Relaxed structures from a DFT study of Ti(NMe2)4 adsorbed on bare C54-TiSi2(001)

They can include metastable forms and reference structures, such as a clean host or a free molecule. Learned potentials proposed many of the starting structures, and made any amorphous part.

A slab (C8H24N4Si64Ti33), relaxed in r2SCAN+rVV10 with the first 48 atoms held:
133
Lattice="12.5473 0 0 -1.763 12.492 0 0 0 30" pbc="T T F"
Si 4.962 0.254 5
Ti 2.242 0.781 5
Si 12.07 1.307 5
Si 9.447 1.816 5
Ti 6.727 2.342 5
Si 4.008 2.869 5
Si 1.384 3.377 5
Ti 11.212 3.904 5
Si 8.493 4.43 5
Si 5.869 4.939 5
Ti 3.15 5.465 5
Si 0.43 5.992 5
Si 10.354 6.5 5
Ti 7.635 7.027 5
Si 4.915 7.553 5
Si 2.292 8.062 5
Ti -0.428 8.588 5
Si 9.4 9.115 5
Si 6.776 9.623 5
Ti 4.057 10.15 5
Si 1.337 10.676 5
Si -1.286 11.184 5
Ti 8.542 11.711 5
Si 5.822 12.238 5
Ti 0 0 7.127
Si 9.828 0.527 7.127
Si 7.204 1.035 7.127
Ti 4.485 1.562 7.127
Si 1.765 2.088 7.127
Si 11.689 2.596 7.127
Ti 8.97 3.123 7.127
Si 6.25 3.65 7.127
Si 3.627 4.158 7.127
Ti 0.907 4.684 7.127
Si 10.735 5.211 7.127
Si 8.112 5.719 7.127
Ti 5.392 6.246 7.127
Si 2.673 6.773 7.127
Si 0.049 7.281 7.127
Ti 9.877 7.808 7.127
Si 7.157 8.334 7.127
Si 4.534 8.842 7.127
Ti 1.815 9.369 7.127
Si -0.905 9.896 7.127
Si 9.019 10.404 7.127
Ti 6.299 10.931 7.127
Si 3.58 11.457 7.127
Si 0.956 11.965 7.127
Ti 6.264 0 9.247
Ti 2.706 3.123 9.246
Si 6.299 7.318 9.236
Si 0.905 8.3 9.237
Si 3.541 0.573 9.282
Si 0.905 1.065 9.252
Ti 10.758 1.564 9.305
Si 8.063 2.059 9.253
Si 5.428 2.55 9.283
Si -0.037 3.681 9.263
Si 9.877 4.205 9.29
Ti 7.172 4.682 9.331
Si 4.484 5.18 9.255
Si 1.843 5.664 9.288
Ti -0.88 6.252 9.279
Si 8.949 6.785 9.344
Si 10.805 8.829 9.349
Ti 8.086 9.367 9.273
Si 5.363 9.951 9.293
Si 2.723 10.435 9.255
Ti 0.035 10.931 9.336
Si 9.876 11.413 9.289
Si 7.242 11.936 9.262
Ti 3.602 7.807 9.351
Si 6.605 6.184 11.309
Si 0.606 9.424 11.32
Si 7.518 10.688 11.347
Si 11.28 0.137 11.364
Ti 8.583 0.749 11.391
Ti 0.386 2.375 11.391
Si 10.235 2.992 11.367
Si 7.673 3.161 11.363
Ti 4.991 3.844 11.376
Si -0.307 4.931 11.353
Si 4.089 6.263 11.404
Ti 1.47 7.011 11.379
Ti 5.742 8.599 11.388
Si 3.124 9.353 11.405
Ti 2.215 11.771 11.375
Si -0.468 12.455 11.361
Si 5.878 1.194 11.462
Si 3.091 1.931 11.463
Si 2.277 4.31 11.475
Si 11.232 7.506 11.479
Si 8.522 8.116 11.457
Si 4.931 11.307 11.479
Ti 9.403 5.51 11.608
Ti 10.339 10.114 11.606
H 6.585 7.786 13.492
H 0.542 7.795 13.613
N 9.303 5.573 13.687
N 10.41 10.074 13.684
H 7.192 5.785 13.845
Ti 9.839 7.823 13.8
H -0.029 9.838 13.839
H 11.307 4.954 14.038
H 8.415 10.716 14.042
H 9.638 11.998 14.144
H 10.098 3.66 14.156
H 7.805 4.172 14.231
H -0.623 11.46 14.22
C 8.016 5.25 14.314
C -0.846 10.385 14.307
C 10.295 4.721 14.365
H 6.405 9.312 14.425
C 9.431 10.94 14.361
C 6.781 8.275 14.459
C 0.308 7.382 14.604
H 0.684 6.345 14.651
N 8.188 8.229 14.776
N 11.437 7.438 14.86
H 6.174 7.736 15.204
H 0.883 7.968 15.338
H 8.025 5.512 15.382
H -0.858 10.126 15.376
H 9.495 10.816 15.448
H 10.237 4.852 15.451
C 11.205 7.058 16.243
C 8.351 8.643 16.16
H 10.151 6.855 16.441
H 9.395 8.838 16.409
H 7.797 9.572 16.359
H -0.788 6.144 16.497
H -1.009 7.843 16.942
H 7.97 7.881 16.858

A slab (C8H24N4Si64Ti33), relaxed in r2SCAN+rVV10 with the first 48 atoms held:
133
Lattice="12.5473 0 0 -1.763 12.492 0 0 0 30" pbc="T T F"
Si 4.962 0.254 5
Ti 2.242 0.781 5
Si 12.07 1.307 5
Si 9.447 1.816 5
Ti 6.727 2.342 5
Si 4.008 2.869 5
Si 1.384 3.377 5
Ti 11.212 3.904 5
Si 8.493 4.43 5
Si 5.869 4.939 5
Ti 3.15 5.465 5
Si 0.43 5.992 5
Si 10.354 6.5 5
Ti 7.635 7.027 5
Si 4.915 7.553 5
Si 2.292 8.062 5
Ti -0.428 8.588 5
Si 9.4 9.115 5
Si 6.776 9.623 5
Ti 4.057 10.15 5
Si 1.337 10.676 5
Si -1.286 11.184 5
Ti 8.542 11.711 5
Si 5.822 12.238 5
Ti 0 0 7.127
Si 9.828 0.527 7.127
Si 7.204 1.035 7.127
Ti 4.485 1.562 7.127
Si 1.765 2.088 7.127
Si 11.689 2.596 7.127
Ti 8.97 3.123 7.127
Si 6.25 3.65 7.127
Si 3.627 4.158 7.127
Ti 0.907 4.684 7.127
Si 10.735 5.211 7.127
Si 8.112 5.719 7.127
Ti 5.392 6.246 7.127
Si 2.673 6.773 7.127
Si 0.049 7.281 7.127
Ti 9.877 7.808 7.127
Si 7.157 8.334 7.127
Si 4.534 8.842 7.127
Ti 1.815 9.369 7.127
Si -0.905 9.896 7.127
Si 9.019 10.404 7.127
Ti 6.299 10.931 7.127
Si 3.58 11.457 7.127
Si 0.956 11.965 7.127
Si 3.552 0.533 9.245
Si 9.877 4.184 9.239
Si 4.487 5.184 9.239
Si 10.812 8.832 9.249
Ti 8.073 9.372 9.247
Si 2.722 10.432 9.246
Si 9.876 11.429 9.247
Ti 4.526 12.489 9.247
Si 0.914 1.068 9.297
Ti 10.748 1.566 9.336
Si 8.062 2.057 9.255
Si 5.426 2.536 9.285
Ti 2.705 3.127 9.295
Si -0.012 3.655 9.343
Si 1.826 5.719 9.337
Ti 11.657 6.242 9.294
Si 8.937 6.833 9.284
Si 6.3 7.311 9.255
Ti 3.614 7.804 9.333
Si 0.9 8.301 9.296
Si 5.356 9.939 9.283
Ti 0.025 10.93 9.299
Si 7.243 11.923 9.283
Ti 7.182 4.685 9.352
Si 11.247 0.044 11.347
Si 3.276 1.738 11.312
Si 10.182 3.075 11.336
Si 4.179 6.296 11.331
Si 11.082 7.62 11.321
Si 3.116 9.325 11.343
Ti 8.572 0.726 11.378
Si 7.662 3.143 11.402
Ti 5.034 3.875 11.368
Si 2.258 4.465 11.449
Ti 9.323 5.494 11.366
Si 6.696 6.225 11.403
Ti 5.79 8.643 11.377
Si 0.541 9.526 11.38
Ti 10.384 10.13 11.393
Ti 2.216 11.729 11.392
Si -0.489 12.335 11.38
Si 5.858 1.188 11.477
Si -0.445 4.915 11.464
Si 8.503 8.181 11.476
Si 7.68 10.559 11.465
Si 4.919 11.301 11.465
Ti 0.484 2.382 11.602
Ti 1.338 6.991 11.601
H 3.911 3.362 13.439
H 10.479 5.965 13.518
N 0.469 2.42 13.68
N 1.385 6.955 13.678
Ti 0.932 4.684 13.767
H 10.914 2.672 13.887
H 3.489 6.714 13.883
H 11.481 0.994 14.039
H 2.47 1.772 13.982
H -0.619 7.59 13.986
H 2.914 8.391 14.022
H 1.239 0.556 14.335
C 11.721 2.044 14.265
C 2.68 7.342 14.257
H 0.606 8.815 14.332
C 1.476 1.629 14.399
C 3.923 3.867 14.419
H 4.687 4.664 14.414
C 0.375 7.741 14.399
C 10.51 5.49 14.51
H 9.749 4.692 14.552
N 2.613 4.376 14.737
N 11.832 4.989 14.787
H 4.259 3.108 15.143
H 10.203 6.264 15.231
H 2.657 7.257 15.349
H 11.746 2.138 15.357
H 1.506 1.908 15.461
H 0.352 7.463 15.462
C 2.617 4.814 16.123
C 11.883 4.559 16.174
H 3.506 5.421 16.344
H 0.213 3.942 16.378
H 11.002 3.953 16.431
H 1.748 5.432 16.357
H 2.625 3.962 16.822
H -0.647 5.415 16.869

A slab (C8H24N4Si64Ti33), relaxed in r2SCAN+rVV10 with the first 48 atoms held:
133
Lattice="12.5473 0 0 -1.763 12.492 0 0 0 30" pbc="T T F"
Si 4.962 0.254 5
Ti 2.242 0.781 5
Si 12.07 1.307 5
Si 9.447 1.816 5
Ti 6.727 2.342 5
Si 4.008 2.869 5
Si 1.384 3.377 5
Ti 11.212 3.904 5
Si 8.493 4.43 5
Si 5.869 4.939 5
Ti 3.15 5.465 5
Si 0.43 5.992 5
Si 10.354 6.5 5
Ti 7.635 7.027 5
Si 4.915 7.553 5
Si 2.292 8.062 5
Ti -0.428 8.588 5
Si 9.4 9.115 5
Si 6.776 9.623 5
Ti 4.057 10.15 5
Si 1.337 10.676 5
Si -1.286 11.184 5
Ti 8.542 11.711 5
Si 5.822 12.238 5
Ti 0 0 7.127
Si 9.828 0.527 7.127
Si 7.204 1.035 7.127
Ti 4.485 1.562 7.127
Si 1.765 2.088 7.127
Si 11.689 2.596 7.127
Ti 8.97 3.123 7.127
Si 6.25 3.65 7.127
Si 3.627 4.158 7.127
Ti 0.907 4.684 7.127
Si 10.735 5.211 7.127
Si 8.112 5.719 7.127
Ti 5.392 6.246 7.127
Si 2.673 6.773 7.127
Si 0.049 7.281 7.127
Ti 9.877 7.808 7.127
Si 7.157 8.334 7.127
Si 4.534 8.842 7.127
Ti 1.815 9.369 7.127
Si -0.905 9.896 7.127
Si 9.019 10.404 7.127
Ti 6.299 10.931 7.127
Si 3.58 11.457 7.127
Si 0.956 11.965 7.127
Ti 6.274 0 9.247
Si 3.556 0.508 9.242
Si 9.891 4.173 9.24
Ti -0.882 6.246 9.247
Si 0.895 8.319 9.239
Si 7.229 11.983 9.241
Si 0.909 1.055 9.338
Ti 10.761 1.559 9.312
Si 8.041 2.083 9.263
Si 5.426 2.547 9.276
Ti 2.713 3.117 9.314
Si -0.022 3.662 9.33
Ti 7.16 4.683 9.319
Si 4.466 5.203 9.26
Si 1.832 5.721 9.257
Si 8.952 6.771 9.257
Si 6.318 7.29 9.26
Ti 3.624 7.809 9.319
Si 10.806 8.83 9.33
Ti 8.071 9.376 9.315
Si 5.358 9.945 9.276
Si 2.743 10.409 9.265
Ti 0.023 10.933 9.311
Si 9.875 11.438 9.339
Si 3.289 1.67 11.326
Si 10.237 3.016 11.305
Si 2.153 4.561 11.349
Si 8.632 7.93 11.349
Si 0.543 9.473 11.303
Si 7.491 10.824 11.326
Si 11.216 0.157 11.448
Ti 8.509 0.783 11.414
Si 5.854 1.234 11.444
Si 7.674 3.259 11.387
Ti 4.979 3.87 11.355
Si -0.455 5.035 11.443
Ti 9.394 5.455 11.396
Si 6.661 6.147 11.408
Si 4.123 6.346 11.408
Ti 1.39 7.036 11.396
Si 11.239 7.455 11.444
Ti 5.804 8.622 11.355
Si 3.107 9.232 11.389
Si 4.926 11.257 11.445
Ti 2.271 11.709 11.419
Si -0.434 12.335 11.445
Ti 0.39 2.333 11.613
Ti 10.395 10.159 11.615
H 9.573 1.369 13.4
H 1.213 11.084 13.393
Ti 0.001 0 13.724
N 0.417 2.291 13.69
N 10.366 10.199 13.69
H 2.523 2.073 13.883
H 8.26 10.422 13.878
H 10.955 2.914 14.003
H -0.174 9.572 14.008
H 1.927 3.735 14.082
H 8.852 8.758 14.08
H 3.755 0.033 14.159
H 7.031 12.46 14.234
C 9.534 0.784 14.336
C 1.707 2.676 14.281
C 9.074 9.818 14.278
C 1.262 11.705 14.307
C 11.949 3.063 14.419
H -0.374 4.139 14.368
H 11.151 8.351 14.374
C -1.169 9.426 14.422
N 10.847 0.303 14.676
N -0.051 12.182 14.654
H 9.135 1.479 15.092
H 1.684 11.044 15.079
H 1.687 2.551 15.37
H 9.091 9.943 15.367
H 11.924 2.771 15.478
H -1.146 9.721 15.481
C 1.703 0.075 16.054
C 9.091 12.405 16.075
H 0.814 0.66 16.305
H 2.57 0.702 16.305
H 8.217 11.786 16.323
H 9.974 11.811 16.325
H 10.833 0.787 16.747
H -0.033 11.691 16.724

A slab (C8H24N4Si64Ti33), relaxed in r2SCAN+rVV10 with the first 48 atoms held:
133
Lattice="12.5473 0 0 -1.763 12.492 0 0 0 30" pbc="T T F"
Si 4.962 0.254 5
Ti 2.242 0.781 5
Si 12.07 1.307 5
Si 9.447 1.816 5
Ti 6.727 2.342 5
Si 4.008 2.869 5
Si 1.384 3.377 5
Ti 11.212 3.904 5
Si 8.493 4.43 5
Si 5.869 4.939 5
Ti 3.15 5.465 5
Si 0.43 5.992 5
Si 10.354 6.5 5
Ti 7.635 7.027 5
Si 4.915 7.553 5
Si 2.292 8.062 5
Ti -0.428 8.588 5
Si 9.4 9.115 5
Si 6.776 9.623 5
Ti 4.057 10.15 5
Si 1.337 10.676 5
Si -1.286 11.184 5
Ti 8.542 11.711 5
Si 5.822 12.238 5
Ti 0 0 7.127
Si 9.828 0.527 7.127
Si 7.204 1.035 7.127
Ti 4.485 1.562 7.127
Si 1.765 2.088 7.127
Si 11.689 2.596 7.127
Ti 8.97 3.123 7.127
Si 6.25 3.65 7.127
Si 3.627 4.158 7.127
Ti 0.907 4.684 7.127
Si 10.735 5.211 7.127
Si 8.112 5.719 7.127
Ti 5.392 6.246 7.127
Si 2.673 6.773 7.127
Si 0.049 7.281 7.127
Ti 9.877 7.808 7.127
Si 7.157 8.334 7.127
Si 4.534 8.842 7.127
Ti 1.815 9.369 7.127
Si -0.905 9.896 7.127
Si 9.019 10.404 7.127
Ti 6.299 10.931 7.127
Si 3.58 11.457 7.127
Si 0.956 11.965 7.127
Si 8.048 2.05 9.246
Si -0.023 3.636 9.238
Si 6.295 7.344 9.246
Si 10.825 8.851 9.249
Ti 8.085 9.389 9.234
Si 2.732 10.427 9.238
Ti 4.52 12.487 9.244
Si 3.556 0.528 9.255
Si 0.925 1.025 9.266
Ti 10.753 1.553 9.318
Si 5.411 2.564 9.335
Ti 2.684 3.116 9.287
Si 9.877 4.15 9.26
Ti 7.197 4.686 9.348
Si 4.488 5.176 9.335
Si 1.83 5.721 9.332
Ti 11.64 6.252 9.325
Si 8.941 6.842 9.276
Ti 3.616 7.806 9.315
Si 0.903 8.302 9.304
Si 5.358 9.939 9.299
Ti 0.025 10.924 9.299
Si 9.85 11.439 9.251
Si 7.243 11.928 9.287
Si 3.211 1.72 11.324
Si 7.691 3.158 11.345
Si -0.388 4.763 11.325
Ti 9.363 5.496 11.327
Si 6.733 6.256 11.334
Si 3.091 9.292 11.303
Si 11.272 0.106 11.364
Ti 8.569 0.737 11.4
Ti 0.392 2.321 11.371
Si 10.213 3.017 11.419
Si 2.195 4.432 11.442
Si 4.166 6.397 11.429
Si 11.014 7.672 11.352
Ti 5.818 8.644 11.424
Si 0.508 9.52 11.388
Ti 10.372 10.162 11.402
Si 7.67 10.601 11.43
Ti 2.223 11.711 11.394
Si -0.474 12.345 11.392
Si 5.851 1.153 11.467
Si 8.496 8.204 11.472
Si 4.94 11.264 11.451
Ti 4.909 3.844 11.608
Ti 1.44 7.014 11.607
H 1.631 2.541 13.427
H 4.568 8.429 13.357
N 4.913 3.91 13.697
Ti 3.194 5.412 13.688
N 1.396 6.984 13.666
H 6.431 5.394 13.845
H -0.092 5.479 13.87
H 7.009 3.72 14.021
H -0.695 7.146 14.018
H 2.58 8.715 14.01
H 3.731 2.185 14.068
H 6.095 7.823 14.114
C 6.182 4.411 14.247
C 0.147 6.474 14.246
C 5.008 7.975 14.265
H 5.455 1.976 14.383
C 1.303 2.962 14.391
H 0.21 3.127 14.365
C 1.716 8.2 14.421
H 0.869 8.901 14.395
C 4.616 2.684 14.451
N 4.316 6.758 14.595
N 2.031 4.169 14.686
H 4.903 8.741 15.048
H 1.486 2.173 15.138
H 6.127 4.491 15.339
H 0.223 6.418 15.338
H 4.453 2.913 15.514
H 1.926 7.962 15.474
C 4.564 6.435 15.99
C 1.802 4.52 16.076
H 4.254 5.414 16.228
H 5.633 6.503 16.235
H 0.734 4.461 16.332
H 2.119 5.543 16.294
H 4.029 7.117 16.672
H 2.336 3.845 16.765

The free adsorbate (C8H24N4Ti), relaxed in r2SCAN+rVV10:
37
C8H24N4Ti
Ti 0.01 -0.012 0.012
C 0.207 -2.89 -0.945
N -0.336 -1.559 -1.065
C -1.187 -1.416 -2.226
H -0.588 -3.645 -0.845
H 0.804 -3.166 -1.828
H 0.854 -2.963 -0.069
H -0.651 -1.66 -3.156
H -1.553 -0.389 -2.313
H -2.063 -2.08 -2.172
C 2.85 0.278 1.111
N 1.535 -0.313 1.122
C 1.345 -1.236 2.219
H 3.636 -0.486 1.016
H 2.946 0.972 0.275
H 3.051 0.834 2.039
H 0.329 -1.643 2.212
H 1.499 -0.748 3.194
H 2.043 -2.085 2.164
C 1.254 1.29 -2.236
N 0.355 1.488 -1.119
C -0.214 2.813 -1.097
H 1.65 0.27 -2.237
H 2.109 1.981 -2.195
H 0.747 1.453 -3.2
H -0.89 2.921 -0.248
H 0.565 3.586 -1.017
H -0.784 3.025 -2.015
C -1.369 1.186 2.296
N -1.518 0.408 1.087
C -2.881 -0.018 0.877
H -0.326 1.481 2.439
H -1.976 2.104 2.263
H -1.686 0.621 3.186
H -2.963 -0.614 -0.033
H -3.248 -0.631 1.715
H -3.562 0.842 0.785

A slab (C8H24N4Si64Ti33), relaxed in rev-vdW-DF2 with the first 48 atoms held:
133
Lattice="12.6175 0 0 -1.7729 12.5619 0 0 0 30.168" pbc="T T F"
Si 4.99 0.255 5.028
Ti 2.255 0.785 5.028
Si 12.138 1.314 5.028
Si 9.5 1.826 5.028
Ti 6.765 2.355 5.028
Si 4.03 2.885 5.028
Si 1.392 3.396 5.028
Ti 11.275 3.926 5.028
Si 8.541 4.455 5.028
Si 5.902 4.967 5.028
Ti 3.168 5.496 5.028
Si 0.432 6.026 5.028
Si 10.412 6.536 5.028
Ti 7.678 7.066 5.028
Si 4.942 7.595 5.028
Si 2.305 8.107 5.028
Ti -0.43 8.636 5.028
Si 9.453 9.166 5.028
Si 6.814 9.677 5.028
Ti 4.08 10.207 5.028
Si 1.344 10.736 5.028
Si -1.293 11.247 5.028
Ti 8.59 11.777 5.028
Si 5.855 12.306 5.028
Ti 0 0 7.167
Si 9.883 0.53 7.167
Si 7.244 1.041 7.167
Ti 4.51 1.571 7.167
Si 1.775 2.1 7.167
Si 11.755 2.611 7.167
Ti 9.02 3.141 7.167
Si 6.285 3.67 7.167
Si 3.647 4.181 7.167
Ti 0.912 4.71 7.167
Si 10.795 5.24 7.167
Si 8.157 5.751 7.167
Ti 5.422 6.281 7.167
Si 2.688 6.811 7.167
Si 0.049 7.322 7.167
Ti 9.932 7.852 7.167
Si 7.197 8.381 7.167
Si 4.559 8.892 7.167
Ti 1.825 9.421 7.167
Si -0.91 9.951 7.167
Si 9.069 10.462 7.167
Ti 6.334 10.992 7.167
Si 3.6 11.521 7.167
Si 0.961 12.032 7.167
Ti 6.3 0.001 9.301
Si 3.569 0.572 9.332
Si 0.907 1.061 9.307
Ti 10.819 1.57 9.349
Si 8.114 2.079 9.307
Si 5.452 2.569 9.332
Ti 2.721 3.14 9.301
Si -0.027 3.696 9.313
Si 9.928 4.221 9.347
Si 4.511 5.218 9.307
Si 1.851 5.699 9.337
Ti -0.881 6.283 9.328
Si 6.33 7.353 9.288
Si 0.919 8.348 9.287
Ti 8.129 9.418 9.329
Si 5.397 10.003 9.336
Si 2.737 10.484 9.306
Si 9.937 11.48 9.347
Si 7.275 12.005 9.314
Ti 7.211 4.71 9.376
Si 9.01 6.823 9.395
Ti 3.624 7.851 9.393
Si 10.855 8.88 9.394
Ti 0.037 10.992 9.375
Si 11.336 0.153 11.437
Ti 8.62 0.76 11.445
Ti 0.402 2.379 11.445
Si 10.303 2.986 11.436
Si 7.715 3.203 11.43
Ti 5.015 3.88 11.429
Si -0.326 4.942 11.417
Si 6.659 6.212 11.379
Ti 1.46 7.052 11.434
Ti 5.788 8.651 11.433
Si 0.59 9.492 11.375
Si 7.576 10.759 11.42
Ti 2.234 11.822 11.428
Si -0.465 12.499 11.43
Si 5.882 1.214 11.522
Si 3.14 1.927 11.522
Si 2.28 4.351 11.536
Si 4.111 6.327 11.468
Si 11.286 7.546 11.524
Si 8.583 8.156 11.53
Si 3.138 9.376 11.467
Si 4.969 11.35 11.535
Ti 9.469 5.538 11.661
Ti 10.402 10.164 11.662
H 0.593 7.839 13.54
H 6.685 7.871 13.572
N 9.382 5.572 13.744
N 10.504 10.127 13.743
Ti 9.946 7.849 13.848
H 7.264 5.815 13.897
H 0.005 9.886 13.895
H 11.391 4.935 14.089
H 8.495 10.761 14.092
H 10.162 3.643 14.218
H 9.723 12.054 14.22
H 7.859 4.183 14.288
H -0.591 11.518 14.285
C 10.37 4.713 14.424
C 8.087 5.265 14.372
C -0.818 10.435 14.371
C 9.516 10.984 14.426
H 0.77 6.337 14.536
C 0.393 7.383 14.532
C 6.894 8.312 14.568
H 6.517 9.359 14.586
N -1.019 7.442 14.841
N 8.308 8.252 14.865
H 6.289 7.737 15.3
H 1.005 7.951 15.264
H 8.098 5.528 15.449
H -0.827 10.174 15.448
H 10.317 4.847 15.519
H 9.571 10.85 15.521
C 11.421 7.063 16.238
C 8.499 8.629 16.261
H -0.642 6.133 16.47
H 10.367 6.874 16.485
H 9.555 8.822 16.497
H 7.943 9.556 16.5
H -0.817 7.848 16.927
H 8.13 7.841 16.951

A slab (C8H24N4Si64Ti33), relaxed in vdW-DF2 with the first 48 atoms held:
133
Lattice="12.8861 0 0 -1.8106 12.8293 0 0 0 30.81" pbc="T T F"
Si 5.096 0.261 5.135
Ti 2.303 0.802 5.135
Si 12.396 1.342 5.135
Si 9.702 1.865 5.135
Ti 6.909 2.405 5.135
Si 4.116 2.946 5.135
Si 1.421 3.468 5.135
Ti 11.515 4.009 5.135
Si 8.722 4.55 5.135
Si 6.028 5.072 5.135
Ti 3.235 5.613 5.135
Si 0.442 6.154 5.135
Si 10.634 6.676 5.135
Ti 7.841 7.217 5.135
Si 5.048 7.757 5.135
Si 2.354 8.28 5.135
Ti -0.44 8.82 5.135
Si 9.654 9.361 5.135
Si 6.959 9.883 5.135
Ti 4.166 10.424 5.135
Si 1.373 10.964 5.135
Si -1.321 11.486 5.135
Ti 8.773 12.027 5.135
Si 5.979 12.568 5.135
Ti 0 0 7.319
Si 10.093 0.541 7.319
Si 7.399 1.063 7.319
Ti 4.606 1.604 7.319
Si 1.813 2.144 7.319
Si 12.005 2.666 7.319
Ti 9.212 3.207 7.319
Si 6.419 3.749 7.319
Si 3.725 4.27 7.319
Ti 0.931 4.811 7.319
Si 11.025 5.352 7.319
Si 8.331 5.873 7.319
Ti 5.538 6.415 7.319
Si 2.745 6.956 7.319
Si 0.05 7.478 7.319
Ti 10.144 8.019 7.319
Si 7.35 8.559 7.319
Si 4.656 9.081 7.319
Ti 1.864 9.622 7.319
Si -0.929 10.163 7.319
Si 9.262 10.685 7.319
Ti 6.469 11.226 7.319
Si 3.677 11.766 7.319
Si 0.982 12.288 7.319
Si 3.795 0.505 9.498
Si 0.842 1.079 9.482
Ti 11.049 1.604 9.548
Si 8.369 2.13 9.481
Si 5.416 2.702 9.498
Si -0.019 3.772 9.452
Ti 7.353 4.815 9.508
Si 4.532 5.413 9.497
Si 1.894 5.811 9.502
Ti -0.908 6.425 9.518
Si 6.483 7.458 9.451
Ti 3.7 8.019 9.543
Si 0.917 8.58 9.451
Ti 8.309 9.611 9.519
Si 5.507 10.226 9.502
Si 2.869 10.625 9.497
Ti 0.048 11.222 9.508
Si 7.421 12.265 9.451
Ti 6.455 0.013 9.624
Ti 2.757 3.195 9.624
Si 10.069 4.293 9.594
Si 9.243 6.963 9.588
Si 11.044 9.072 9.59
Si 10.218 11.742 9.594
Si 2.282 0.683 11.405
Si 6.929 2.526 11.404
Ti 1.374 7.224 11.532
Ti 6.026 8.813 11.532
Ti 8.844 0.769 11.619
Ti 0.366 2.439 11.62
Ti 4.947 4.097 11.617
Si -0.556 4.857 11.554
Si 6.925 6.285 11.566
Si 0.475 9.751 11.567
Si 7.957 11.183 11.554
Ti 2.453 11.941 11.617
Si 11.818 0.161 11.687
Si 10.284 3.045 11.687
Si 4.422 6.654 11.723
Si 11.554 7.807 11.737
Si 8.731 8.225 11.736
Si 2.978 9.384 11.721
Si 1.907 4.711 11.832
Si 5.493 11.327 11.831
Ti 9.778 5.72 11.905
Ti 10.507 10.315 11.905
Si 6.3 0.47 12.582
Si 2.91 2.739 12.582
N 9.73 5.688 14.03
H 6.937 7.839 14.03
H 0.454 8.192 14.038
N 10.551 10.349 14.028
H 7.586 5.722 14.172
Ti 10.137 8.015 14.244
H -0.191 10.312 14.171
H 11.787 5.198 14.405
H 8.494 10.837 14.404
H 10.669 3.824 14.508
H 8.313 4.14 14.472
H -0.916 11.893 14.476
H 9.611 12.212 14.508
C 8.438 5.221 14.624
C -1.043 10.812 14.625
C 10.794 4.893 14.725
C 9.488 11.143 14.723
C 0.295 7.793 15.039
C 7.092 8.242 15.031
H 0.752 6.791 15.091
H 6.635 9.243 15.079
N 11.749 7.731 15.364
N 8.524 8.305 15.361
H 8.417 5.42 15.704
H 6.544 7.598 15.736
H 0.841 8.438 15.743
H -1.023 10.609 15.704
H 10.721 5.016 15.81
H 9.562 11.018 15.808
C 11.609 7.29 16.767
C 8.655 8.752 16.763
H 8.027 9.634 16.946
H -0.652 6.407 16.957
H 10.582 7.021 17.007
H 9.679 9.025 17.009
H 8.328 7.967 17.461
H -0.953 8.078 17.464
